Relaxed structures from a DFT study of Ag at the Σ13 (510)[001] symmetric tilt grain boundary in fcc Cu

They can include metastable forms and reference structures, such as a clean host or a free molecule. Learned potentials proposed many of the starting structures, and made any amorphous part.

A periodic cell (AgCu203), relaxed in r2SCAN with the first 36 atoms held:
204
Lattice="10.727 0 0 0 9.1162 0 0 0 24.288" pbc="T T T"
Cu 2.682 0.606 0
Cu 6.257 0.606 0
Cu 9.833 0.606 0
Cu 0.894 4.289 0
Cu 4.47 4.289 0
Cu 8.045 4.289 0
Cu 2.682 6.128 0
Cu 6.257 6.128 0
Cu 9.833 6.128 0
Cu 0.894 7.963 0
Cu 4.47 7.963 0
Cu 8.045 7.963 0
Cu 2.682 2.718 1.156
Cu 6.257 2.718 1.156
Cu 9.833 2.718 1.156
Cu 0.894 0.916 1.518
Cu 4.47 0.916 1.518
Cu 8.045 0.916 1.518
Cu 2.682 8.123 1.769
Cu 6.257 8.123 1.769
Cu 9.833 8.123 1.769
Cu 0.894 6.397 1.901
Cu 4.47 6.397 1.901
Cu 8.045 6.397 1.901
Cu 0.894 6.397 22.387
Cu 4.47 6.397 22.387
Cu 8.045 6.397 22.387
Cu 2.682 8.123 22.519
Cu 6.257 8.123 22.519
Cu 9.833 8.123 22.519
Cu 0.894 0.916 22.77
Cu 4.47 0.916 22.77
Cu 8.045 0.916 22.77
Cu 2.682 2.718 23.132
Cu 6.257 2.718 23.132
Cu 9.833 2.718 23.132
Cu 2.682 4.81 2.241
Cu 6.258 4.81 2.239
Cu 9.834 4.81 2.241
Cu 0.895 3.081 2.742
Cu 4.471 3.08 2.741
Cu 8.046 3.08 2.741
Cu 2.683 1.215 3.149
Cu 6.259 1.212 3.149
Cu 9.834 1.215 3.149
Cu 0.895 8.516 3.482
Cu 4.472 8.513 3.482
Cu 8.045 8.513 3.481
Cu 2.684 6.785 3.804
Cu 6.259 6.783 3.802
Cu 9.833 6.785 3.804
Cu 0.896 5.114 4.108
Cu 4.472 5.114 4.105
Cu 8.047 5.114 4.105
Cu 2.685 3.38 4.445
Cu 6.26 3.379 4.441
Cu 9.834 3.381 4.444
Cu 0.897 1.589 4.82
Cu 4.476 1.585 4.818
Cu 8.045 1.585 4.819
Cu 2.69 8.915 5.199
Cu 6.261 8.91 5.205
Cu 9.832 8.915 5.199
Cu 0.898 7.159 5.575
Cu 4.478 7.155 5.582
Cu 8.045 7.155 5.582
Cu 2.691 5.418 5.915
Cu 6.261 5.416 5.913
Cu 9.832 5.418 5.915
Cu 0.898 3.691 6.219
Cu 4.48 3.688 6.215
Cu 8.044 3.688 6.215
Cu 2.695 1.95 6.541
Cu 6.262 1.95 6.545
Cu 9.829 1.95 6.541
Cu 0.899 0.193 6.907
Cu 4.481 0.192 6.92
Cu 8.044 0.192 6.92
Cu 2.694 7.535 7.291
Cu 6.263 7.514 7.314
Cu 9.833 7.535 7.291
Cu 0.9 5.745 7.661
Cu 4.486 5.732 7.688
Cu 8.04 5.732 7.688
Cu 2.706 3.992 8.018
Cu 6.264 3.998 8.03
Cu 9.821 3.992 8.018
Cu 0.901 2.288 8.297
Cu 4.494 2.314 8.332
Cu 8.036 2.314 8.332
Cu 2.701 0.588 8.642
Cu 6.265 0.575 8.646
Cu 9.828 0.588 8.642
Cu 0.902 7.923 8.969
Cu 4.483 7.891 8.99
Cu 8.047 7.891 8.99
Cu 6.264 6.02 9.43
Cu 2.694 6.096 9.354
Cu 9.835 6.097 9.353
Cu 4.463 4.309 9.889
Cu 8.068 4.309 9.887
Ag 0.901 4.279 10.024
Cu 2.776 2.621 10.228
Cu 9.755 2.62 10.227
Cu 6.266 2.726 10.248
Cu 0.903 1.009 10.38
Cu 4.523 0.953 10.378
Cu 8.01 0.952 10.378
Cu 2.692 8.236 10.632
Cu 6.266 8.166 10.645
Cu 9.842 8.236 10.632
Cu 4.428 6.387 11.001
Cu 8.102 6.386 11.001
Cu 0.902 6.515 11.007
Cu 6.264 4.835 12.056
Cu 2.717 1.147 12.175
Cu 6.267 1.146 12.162
Cu 9.817 1.146 12.175
Cu 0.904 2.904 12.249
Cu 4.491 2.989 12.156
Cu 8.043 2.99 12.155
Cu 4.484 8.495 12.164
Cu 8.05 8.495 12.164
Cu 0.904 8.558 12.178
Cu 2.691 4.815 12.324
Cu 9.843 4.816 12.327
Cu 0.905 6.415 13.318
Cu 4.512 6.39 13.314
Cu 8.022 6.39 13.315
Cu 2.698 8.19 13.682
Cu 6.268 8.198 13.688
Cu 9.837 8.19 13.682
Cu 4.489 0.982 13.937
Cu 8.046 0.982 13.937
Cu 0.904 0.983 13.963
Cu 2.704 2.704 14.085
Cu 6.268 2.712 14.063
Cu 9.832 2.705 14.085
Cu 0.905 4.305 14.404
Cu 4.487 4.301 14.408
Cu 8.05 4.301 14.408
Cu 2.701 6.027 14.896
Cu 6.267 6.035 14.929
Cu 9.834 6.027 14.896
Cu 0.903 7.897 15.316
Cu 4.481 7.894 15.318
Cu 8.053 7.894 15.318
Cu 2.696 0.592 15.653
Cu 6.266 0.595 15.656
Cu 9.835 0.592 15.653
Cu 0.901 2.329 15.98
Cu 4.48 2.324 15.973
Cu 8.05 2.324 15.974
Cu 2.691 3.995 16.276
Cu 6.266 3.991 16.273
Cu 9.84 3.995 16.276
Cu 0.902 5.729 16.601
Cu 4.475 5.728 16.613
Cu 8.055 5.728 16.613
Cu 2.689 7.52 16.981
Cu 6.265 7.525 16.99
Cu 9.841 7.52 16.981
Cu 0.9 0.197 17.369
Cu 4.476 0.196 17.375
Cu 8.051 0.196 17.374
Cu 2.688 1.952 17.752
Cu 6.263 1.951 17.756
Cu 9.838 1.952 17.752
Cu 0.899 3.693 18.083
Cu 4.475 3.69 18.084
Cu 8.05 3.69 18.084
Cu 2.685 5.419 18.376
Cu 6.263 5.419 18.376
Cu 9.84 5.419 18.376
Cu 0.899 7.157 18.703
Cu 4.473 7.157 18.707
Cu 8.052 7.157 18.707
Cu 2.684 8.911 19.084
Cu 6.261 8.911 19.088
Cu 9.838 8.911 19.084
Cu 0.896 1.586 19.472
Cu 4.471 1.585 19.475
Cu 8.049 1.585 19.475
Cu 2.684 3.38 19.849
Cu 6.26 3.381 19.85
Cu 9.836 3.38 19.849
Cu 0.896 5.117 20.185
Cu 4.471 5.117 20.184
Cu 8.048 5.117 20.184
Cu 2.683 6.785 20.485
Cu 6.26 6.784 20.486
Cu 9.836 6.785 20.485
Cu 0.896 8.513 20.806
Cu 4.471 8.513 20.807
Cu 8.048 8.513 20.807
Cu 2.682 1.212 21.139
Cu 6.259 1.213 21.14
Cu 9.835 1.212 21.139
Cu 0.894 3.08 21.547
Cu 4.47 3.08 21.547
Cu 8.046 3.08 21.547
Cu 2.681 4.811 22.051
Cu 6.256 4.81 22.05
Cu 9.832 4.81 22.051

A periodic cell (AgCu203), relaxed in r2SCAN with the first 36 atoms held:
204
Lattice="10.727 0 0 0 9.1162 0 0 0 24.288" pbc="T T T"
Cu 2.682 0.606 0
Cu 6.257 0.606 0
Cu 9.833 0.606 0
Cu 0.894 4.289 0
Cu 4.47 4.289 0
Cu 8.045 4.289 0
Cu 2.682 6.128 0
Cu 6.257 6.128 0
Cu 9.833 6.128 0
Cu 0.894 7.963 0
Cu 4.47 7.963 0
Cu 8.045 7.963 0
Cu 2.682 2.718 1.156
Cu 6.257 2.718 1.156
Cu 9.833 2.718 1.156
Cu 0.894 0.916 1.518
Cu 4.47 0.916 1.518
Cu 8.045 0.916 1.518
Cu 2.682 8.123 1.769
Cu 6.257 8.123 1.769
Cu 9.833 8.123 1.769
Cu 0.894 6.397 1.901
Cu 4.47 6.397 1.901
Cu 8.045 6.397 1.901
Cu 0.894 6.397 22.387
Cu 4.47 6.397 22.387
Cu 8.045 6.397 22.387
Cu 2.682 8.123 22.519
Cu 6.257 8.123 22.519
Cu 9.833 8.123 22.519
Cu 0.894 0.916 22.77
Cu 4.47 0.916 22.77
Cu 8.045 0.916 22.77
Cu 2.682 2.718 23.132
Cu 6.257 2.718 23.132
Cu 9.833 2.718 23.132
Cu 2.682 4.809 2.239
Cu 6.258 4.808 2.236
Cu 9.834 4.808 2.239
Cu 0.895 3.075 2.743
Cu 4.47 3.076 2.739
Cu 8.047 3.075 2.739
Cu 2.684 1.21 3.148
Cu 6.258 1.206 3.146
Cu 9.833 1.21 3.148
Cu 0.895 8.509 3.48
Cu 4.473 8.507 3.478
Cu 8.045 8.507 3.478
Cu 2.685 6.779 3.8
Cu 6.259 6.779 3.797
Cu 9.833 6.779 3.8
Cu 0.896 5.108 4.104
Cu 4.474 5.108 4.1
Cu 8.045 5.108 4.1
Cu 2.687 3.372 4.44
Cu 6.26 3.369 4.435
Cu 9.832 3.372 4.44
Cu 0.897 1.574 4.817
Cu 4.479 1.573 4.816
Cu 8.042 1.573 4.816
Cu 2.692 8.902 5.195
Cu 6.261 8.901 5.204
Cu 9.829 8.902 5.195
Cu 0.898 7.146 5.57
Cu 4.482 7.148 5.577
Cu 8.041 7.148 5.577
Cu 2.697 5.409 5.906
Cu 6.262 5.407 5.902
Cu 9.826 5.409 5.905
Cu 0.898 3.675 6.2
Cu 4.485 3.674 6.203
Cu 8.039 3.674 6.204
Cu 2.699 1.928 6.529
Cu 6.262 1.934 6.548
Cu 9.826 1.928 6.529
Cu 0.899 0.168 6.903
Cu 4.485 0.178 6.925
Cu 8.041 0.178 6.925
Cu 2.699 7.521 7.287
Cu 6.263 7.508 7.318
Cu 9.828 7.521 7.287
Cu 0.9 5.723 7.642
Cu 4.503 5.719 7.673
Cu 8.024 5.719 7.673
Cu 2.712 3.966 7.987
Cu 6.264 3.983 8.022
Cu 9.816 3.966 7.987
Cu 0.901 2.257 8.27
Cu 4.487 2.301 8.326
Cu 8.043 2.301 8.326
Cu 2.697 0.575 8.639
Cu 9.833 0.575 8.639
Cu 6.265 0.568 8.667
Cu 0.902 7.883 8.966
Cu 4.484 7.878 8.999
Cu 8.047 7.878 9
Cu 2.708 6.034 9.303
Cu 9.821 6.033 9.305
Cu 6.264 6.012 9.442
Cu 0.901 4.196 9.691
Cu 4.477 4.289 9.875
Cu 8.054 4.289 9.874
Cu 2.7 2.693 10.219
Cu 6.266 2.702 10.234
Cu 9.831 2.694 10.22
Cu 0.903 0.986 10.366
Cu 4.48 0.975 10.375
Cu 8.053 0.975 10.376
Cu 2.679 8.207 10.612
Cu 9.854 8.207 10.613
Cu 6.266 8.157 10.657
Cu 4.398 6.363 11.004
Cu 8.13 6.363 11.004
Ag 0.903 6.192 11.103
Cu 6.264 4.824 12.024
Cu 6.267 1.136 12.141
Cu 2.683 1.163 12.147
Cu 9.851 1.163 12.147
Cu 0.904 3.042 12.106
Cu 4.493 2.973 12.139
Cu 8.04 2.973 12.14
Cu 4.461 8.499 12.146
Cu 8.073 8.499 12.146
Cu 0.904 8.524 12.171
Cu 2.775 4.794 12.498
Cu 9.759 4.792 12.496
Cu 4.554 6.414 13.32
Cu 7.98 6.412 13.32
Cu 0.905 6.473 13.497
Cu 2.7 8.216 13.697
Cu 6.268 8.226 13.672
Cu 9.836 8.216 13.697
Cu 0.904 1.012 13.927
Cu 4.479 0.987 13.919
Cu 8.056 0.987 13.919
Cu 2.704 2.71 14.07
Cu 6.268 2.697 14.053
Cu 9.832 2.71 14.07
Cu 0.905 4.3 14.405
Cu 4.513 4.306 14.413
Cu 8.024 4.306 14.413
Cu 2.751 6.045 14.926
Cu 9.783 6.044 14.925
Cu 6.267 6.062 14.963
Cu 4.492 7.915 15.326
Cu 8.042 7.915 15.326
Cu 0.903 7.964 15.366
Cu 2.697 0.616 15.656
Cu 6.266 0.607 15.651
Cu 9.834 0.616 15.655
Cu 0.901 2.333 15.973
Cu 4.483 2.329 15.968
Cu 8.047 2.328 15.968
Cu 2.695 3.999 16.272
Cu 6.266 3.994 16.276
Cu 9.837 3.999 16.272
Cu 0.901 5.748 16.58
Cu 4.486 5.737 16.636
Cu 8.044 5.737 16.636
Cu 2.698 7.539 16.991
Cu 6.265 7.544 17.01
Cu 9.832 7.538 16.991
Cu 0.9 0.223 17.395
Cu 4.478 0.211 17.382
Cu 8.05 0.21 17.382
Cu 2.689 1.964 17.756
Cu 6.263 1.957 17.758
Cu 9.836 1.964 17.756
Cu 0.899 3.704 18.074
Cu 4.475 3.693 18.085
Cu 8.05 3.693 18.085
Cu 2.682 5.427 18.371
Cu 6.263 5.423 18.387
Cu 9.844 5.427 18.371
Cu 0.899 7.165 18.7
Cu 4.473 7.166 18.717
Cu 8.052 7.166 18.717
Cu 2.686 8.921 19.092
Cu 6.261 8.921 19.098
Cu 9.837 8.921 19.092
Cu 0.896 1.602 19.482
Cu 4.471 1.594 19.481
Cu 8.049 1.593 19.481
Cu 2.682 3.389 19.851
Cu 6.26 3.385 19.853
Cu 9.838 3.389 19.851
Cu 0.896 5.121 20.183
Cu 4.469 5.12 20.185
Cu 8.05 5.12 20.185
Cu 2.682 6.788 20.485
Cu 6.26 6.787 20.489
Cu 9.838 6.788 20.485
Cu 0.896 8.517 20.806
Cu 4.47 8.517 20.811
Cu 8.048 8.517 20.811
Cu 2.682 1.218 21.143
Cu 6.259 1.217 21.144
Cu 9.835 1.218 21.143
Cu 0.894 3.088 21.554
Cu 4.469 3.085 21.55
Cu 8.047 3.085 21.551
Cu 2.681 4.813 22.053
Cu 6.256 4.812 22.052
Cu 9.832 4.813 22.053

A periodic cell (AgCu203), relaxed in r2SCAN with the first 36 atoms held:
204
Lattice="10.727 0 0 0 9.1162 0 0 0 24.288" pbc="T T T"
Cu 2.682 0.606 0
Cu 6.257 0.606 0
Cu 9.833 0.606 0
Cu 0.894 4.289 0
Cu 4.47 4.289 0
Cu 8.045 4.289 0
Cu 2.682 6.128 0
Cu 6.257 6.128 0
Cu 9.833 6.128 0
Cu 0.894 7.963 0
Cu 4.47 7.963 0
Cu 8.045 7.963 0
Cu 2.682 2.718 1.156
Cu 6.257 2.718 1.156
Cu 9.833 2.718 1.156
Cu 0.894 0.916 1.518
Cu 4.47 0.916 1.518
Cu 8.045 0.916 1.518
Cu 2.682 8.123 1.769
Cu 6.257 8.123 1.769
Cu 9.833 8.123 1.769
Cu 0.894 6.397 1.901
Cu 4.47 6.397 1.901
Cu 8.045 6.397 1.901
Cu 0.894 6.397 22.387
Cu 4.47 6.397 22.387
Cu 8.045 6.397 22.387
Cu 2.682 8.123 22.519
Cu 6.257 8.123 22.519
Cu 9.833 8.123 22.519
Cu 0.894 0.916 22.77
Cu 4.47 0.916 22.77
Cu 8.045 0.916 22.77
Cu 2.682 2.718 23.132
Cu 6.257 2.718 23.132
Cu 9.833 2.718 23.132
Cu 2.682 4.811 2.237
Cu 6.258 4.811 2.238
Cu 9.834 4.811 2.237
Cu 0.895 3.079 2.74
Cu 4.47 3.081 2.738
Cu 8.047 3.081 2.738
Cu 2.681 1.212 3.15
Cu 6.258 1.212 3.146
Cu 9.835 1.212 3.15
Cu 0.895 8.512 3.484
Cu 4.469 8.512 3.481
Cu 8.049 8.512 3.481
Cu 2.681 6.785 3.803
Cu 6.259 6.785 3.803
Cu 9.837 6.785 3.803
Cu 0.896 5.117 4.102
Cu 4.471 5.116 4.102
Cu 8.049 5.116 4.102
Cu 2.684 3.383 4.436
Cu 6.26 3.38 4.434
Cu 9.835 3.382 4.436
Cu 0.897 1.584 4.819
Cu 4.473 1.585 4.812
Cu 8.048 1.585 4.811
Cu 2.683 8.909 5.206
Cu 6.261 8.913 5.196
Cu 9.839 8.909 5.206
Cu 0.898 7.153 5.589
Cu 4.468 7.155 5.58
Cu 8.056 7.155 5.58
Cu 2.685 5.419 5.914
Cu 6.262 5.415 5.905
Cu 9.838 5.419 5.914
Cu 0.898 3.696 6.202
Cu 4.476 3.689 6.204
Cu 8.047 3.689 6.204
Cu 2.691 1.953 6.529
Cu 6.262 1.953 6.534
Cu 9.833 1.953 6.529
Cu 0.899 0.188 6.923
Cu 4.477 0.198 6.91
Cu 8.048 0.198 6.91
Cu 2.688 7.523 7.318
Cu 6.263 7.518 7.278
Cu 9.839 7.522 7.318
Cu 0.9 5.726 7.691
Cu 4.479 5.724 7.676
Cu 8.048 5.724 7.676
Cu 2.698 3.988 8.012
Cu 6.264 3.996 8.017
Cu 9.829 3.988 8.012
Cu 0.901 2.321 8.283
Cu 4.486 2.325 8.32
Cu 8.044 2.325 8.32
Cu 2.696 0.609 8.629
Cu 6.265 0.593 8.636
Cu 9.834 0.608 8.629
Cu 0.902 7.89 9
Cu 4.514 7.889 8.952
Cu 8.017 7.889 8.953
Cu 2.7 6.015 9.385
Cu 6.264 6.04 9.38
Cu 9.829 6.015 9.386
Cu 0.902 4.245 9.843
Cu 4.498 4.309 9.889
Cu 8.033 4.309 9.89
Cu 2.721 2.724 10.23
Cu 6.266 2.705 10.228
Cu 9.81 2.722 10.229
Cu 0.903 1.058 10.331
Cu 4.492 0.984 10.361
Cu 8.041 0.984 10.361
Cu 2.756 8.201 10.538
Cu 9.778 8.2 10.539
Cu 6.266 8.199 10.635
Cu 0.902 6.276 10.967
Cu 4.485 6.399 10.985
Cu 8.044 6.4 10.985
Cu 6.267 1.143 12.147
Cu 2.732 1.196 12.148
Cu 9.802 1.196 12.147
Cu 0.903 3.006 12.146
Cu 4.516 2.988 12.146
Cu 8.018 2.987 12.145
Cu 2.736 4.803 12.136
Cu 6.267 4.839 12.13
Cu 9.794 4.802 12.126
Cu 4.463 8.511 12.148
Cu 8.071 8.511 12.148
Ag 0.905 8.463 12.151
Cu 0.901 6.269 13.32
Cu 4.491 6.398 13.304
Cu 8.046 6.397 13.303
Cu 6.268 8.198 13.66
Cu 2.759 8.197 13.757
Cu 9.777 8.198 13.757
Cu 4.493 0.983 13.934
Cu 8.042 0.984 13.933
Cu 0.905 1.06 13.965
Cu 2.724 2.726 14.06
Cu 6.268 2.706 14.062
Cu 9.812 2.726 14.059
Cu 4.502 4.31 14.402
Cu 8.036 4.309 14.401
Cu 0.905 4.244 14.452
Cu 2.703 6.012 14.905
Cu 6.268 6.04 14.912
Cu 9.831 6.013 14.907
Cu 0.903 7.89 15.29
Cu 4.516 7.888 15.34
Cu 8.017 7.888 15.339
Cu 2.697 0.61 15.662
Cu 6.266 0.593 15.655
Cu 9.835 0.609 15.662
Cu 0.902 2.322 16.011
Cu 4.486 2.326 15.971
Cu 8.045 2.326 15.971
Cu 2.7 3.986 16.28
Cu 6.266 3.994 16.274
Cu 9.831 3.986 16.28
Cu 0.902 5.726 16.6
Cu 4.481 5.723 16.616
Cu 8.049 5.724 16.616
Cu 2.689 7.523 16.97
Cu 6.265 7.518 17.013
Cu 9.841 7.523 16.97
Cu 0.9 0.188 17.367
Cu 4.478 0.199 17.38
Cu 8.05 0.199 17.381
Cu 2.692 1.951 17.763
Cu 6.263 1.952 17.757
Cu 9.834 1.951 17.763
Cu 0.899 3.696 18.091
Cu 4.477 3.688 18.088
Cu 8.048 3.688 18.088
Cu 2.686 5.42 18.374
Cu 6.263 5.415 18.384
Cu 9.839 5.42 18.374
Cu 0.899 7.154 18.7
Cu 4.468 7.156 18.709
Cu 8.057 7.156 18.709
Cu 2.683 8.907 19.084
Cu 6.261 8.912 19.094
Cu 9.839 8.907 19.084
Cu 0.897 1.583 19.472
Cu 4.473 1.585 19.48
Cu 8.047 1.585 19.48
Cu 2.684 3.382 19.852
Cu 6.26 3.38 19.855
Cu 9.835 3.382 19.853
Cu 0.896 5.117 20.186
Cu 4.47 5.117 20.186
Cu 8.048 5.117 20.187
Cu 2.682 6.783 20.486
Cu 6.26 6.784 20.486
Cu 9.838 6.783 20.487
Cu 0.896 8.512 20.806
Cu 4.469 8.512 20.808
Cu 8.049 8.512 20.808
Cu 2.682 1.211 21.139
Cu 6.259 1.212 21.143
Cu 9.835 1.211 21.139
Cu 0.894 3.079 21.547
Cu 4.469 3.081 21.55
Cu 8.046 3.081 21.55
Cu 2.68 4.811 22.052
Cu 6.257 4.811 22.052
Cu 9.833 4.811 22.052

A slab (AgCu203), relaxed in r2SCAN with the first 36 atoms held:
204
Lattice="10.727 0 0 0 9.1162 0 0 0 36.42" pbc="T T F"
Cu 0.897 6.409 17.013
Cu 4.473 6.409 17.013
Cu 8.048 6.409 17.013
Cu 2.685 8.138 17.146
Cu 6.261 8.138 17.146
Cu 9.836 8.138 17.146
Cu 0.897 0.931 17.391
Cu 4.473 0.931 17.391
Cu 8.048 0.931 17.391
Cu 2.685 2.721 17.74
Cu 6.261 2.721 17.74
Cu 9.836 2.721 17.74
Cu 2.685 0.624 18.911
Cu 6.261 0.624 18.911
Cu 9.836 0.624 18.911
Cu 0.897 4.307 18.859
Cu 4.473 4.307 18.859
Cu 8.048 4.307 18.859
Cu 2.685 6.146 18.915
Cu 6.261 6.146 18.915
Cu 9.836 6.146 18.915
Cu 0.897 7.982 18.912
Cu 4.473 7.982 18.912
Cu 8.048 7.982 18.912
Cu 2.685 2.747 20.052
Cu 6.261 2.747 20.052
Cu 9.836 2.747 20.052
Cu 0.897 0.942 20.418
Cu 4.473 0.942 20.418
Cu 8.048 0.942 20.418
Cu 2.685 8.139 20.676
Cu 6.261 8.139 20.676
Cu 9.836 8.139 20.676
Cu 0.897 6.412 20.809
Cu 4.473 6.412 20.809
Cu 8.048 6.412 20.809
Cu 0.903 8.667 6.487
Cu 4.479 8.667 6.488
Cu 8.054 8.667 6.487
Cu 2.691 1.254 6.798
Cu 6.266 1.254 6.798
Cu 9.842 1.254 6.798
Cu 0.903 2.987 7.112
Cu 4.479 2.987 7.112
Cu 8.054 2.987 7.113
Cu 2.691 4.728 7.43
Cu 6.267 4.728 7.43
Cu 9.842 4.728 7.43
Cu 0.903 6.477 7.715
Cu 4.479 6.477 7.715
Cu 8.054 6.477 7.715
Cu 2.69 8.204 8.065
Cu 6.266 8.204 8.066
Cu 9.842 8.204 8.065
Cu 0.903 0.899 8.487
Cu 4.479 0.899 8.487
Cu 8.055 0.899 8.487
Cu 2.691 2.662 8.823
Cu 6.267 2.662 8.824
Cu 9.842 2.662 8.824
Cu 0.904 4.414 9.139
Cu 4.479 4.414 9.139
Cu 8.055 4.414 9.139
Cu 2.692 6.151 9.475
Cu 6.267 6.151 9.475
Cu 9.843 6.151 9.475
Cu 0.904 7.897 9.842
Cu 4.479 7.897 9.842
Cu 8.055 7.897 9.842
Cu 2.692 0.539 10.216
Cu 6.267 0.539 10.216
Cu 9.843 0.539 10.216
Cu 0.903 2.304 10.576
Cu 4.479 2.304 10.576
Cu 8.055 2.304 10.576
Cu 2.692 4.048 10.915
Cu 6.267 4.048 10.915
Cu 9.843 4.048 10.915
Cu 0.903 5.785 11.242
Cu 4.479 5.785 11.242
Cu 8.055 5.785 11.242
Cu 2.691 7.535 11.584
Cu 6.266 7.535 11.584
Cu 9.842 7.535 11.584
Cu 0.902 0.185 11.958
Cu 4.478 0.186 11.958
Cu 8.053 0.185 11.958
Cu 2.689 1.948 12.335
Cu 6.265 1.948 12.335
Cu 9.841 1.948 12.335
Cu 0.901 3.703 12.686
Cu 4.477 3.703 12.686
Cu 8.052 3.703 12.686
Cu 2.689 5.444 13.008
Cu 6.264 5.444 13.008
Cu 9.84 5.444 13.008
Cu 0.9 7.179 13.334
Cu 4.476 7.179 13.334
Cu 8.052 7.179 13.334
Cu 2.688 8.923 13.688
Cu 6.263 8.923 13.688
Cu 9.839 8.923 13.688
Cu 0.9 1.592 14.066
Cu 4.475 1.592 14.066
Cu 8.051 1.592 14.066
Cu 2.688 3.385 14.448
Cu 6.263 3.385 14.448
Cu 9.839 3.385 14.448
Cu 0.899 5.128 14.8
Cu 4.475 5.128 14.801
Cu 8.051 5.128 14.8
Cu 2.687 6.803 15.112
Cu 6.262 6.803 15.112
Cu 9.838 6.803 15.112
Cu 0.898 8.531 15.427
Cu 4.474 8.531 15.427
Cu 8.05 8.531 15.427
Cu 2.686 1.22 15.746
Cu 6.262 1.22 15.745
Cu 9.837 1.22 15.745
Cu 0.898 3.086 16.152
Cu 4.474 3.086 16.152
Cu 8.049 3.086 16.152
Cu 2.684 4.819 16.667
Cu 6.26 4.819 16.667
Cu 9.836 4.819 16.667
Cu 2.684 4.826 21.163
Cu 6.26 4.826 21.163
Cu 9.836 4.826 21.163
Cu 0.898 3.092 21.658
Cu 4.473 3.094 21.657
Cu 8.05 3.094 21.658
Cu 2.685 1.237 22.055
Cu 6.261 1.238 22.055
Cu 9.837 1.237 22.056
Cu 0.898 8.541 22.382
Cu 4.473 8.541 22.384
Cu 8.05 8.541 22.384
Cu 2.684 6.807 22.713
Cu 6.26 6.808 22.714
Cu 9.836 6.807 22.713
Cu 0.897 5.13 23.02
Cu 4.472 5.132 23.02
Cu 8.049 5.132 23.02
Cu 2.685 3.393 23.365
Cu 6.261 3.394 23.363
Cu 9.838 3.392 23.365
Cu 0.898 1.599 23.744
Cu 4.473 1.601 23.741
Cu 8.05 1.602 23.741
Cu 2.685 8.936 24.116
Cu 6.262 8.937 24.113
Cu 9.84 8.936 24.116
Cu 0.899 7.186 24.479
Cu 4.472 7.186 24.481
Cu 8.053 7.186 24.482
Cu 2.686 5.443 24.821
Cu 6.263 5.444 24.822
Cu 9.84 5.443 24.821
Cu 0.9 3.708 25.138
Cu 4.475 3.71 25.136
Cu 8.052 3.711 25.136
Cu 2.688 1.965 25.475
Cu 6.264 1.969 25.472
Cu 9.84 1.965 25.475
Cu 4.475 0.203 25.844
Cu 8.053 0.203 25.844
Cu 0.9 0.197 25.855
Cu 2.683 7.545 26.228
Cu 6.264 7.544 26.217
Cu 9.846 7.545 26.228
Cu 0.9 5.796 26.585
Cu 4.473 5.794 26.584
Cu 8.055 5.794 26.584
Cu 2.688 4.058 26.925
Cu 6.264 4.063 26.923
Cu 9.84 4.058 26.925
Cu 0.9 2.318 27.248
Cu 4.477 2.33 27.246
Cu 8.051 2.33 27.245
Cu 2.69 0.57 27.579
Cu 6.263 0.574 27.572
Cu 9.837 0.57 27.579
Cu 4.482 7.916 27.933
Cu 8.045 7.916 27.933
Cu 0.9 7.904 27.975
Cu 2.682 6.107 28.365
Cu 6.262 6.097 28.365
Cu 9.843 6.107 28.364
Cu 0.899 4.351 28.68
Cu 4.469 4.379 28.699
Cu 8.057 4.379 28.699
Cu 2.693 2.629 28.968
Cu 6.263 2.65 28.962
Cu 9.834 2.629 28.968
Cu 0.9 0.901 29.288
Cu 4.495 0.913 29.282
Cu 8.032 0.913 29.281
Cu 2.728 8.316 29.619
Cu 6.263 8.276 29.614
Cu 9.798 8.317 29.619
Cu 4.473 6.569 29.939
Cu 8.053 6.569 29.939
Ag 0.899 6.525 30.253
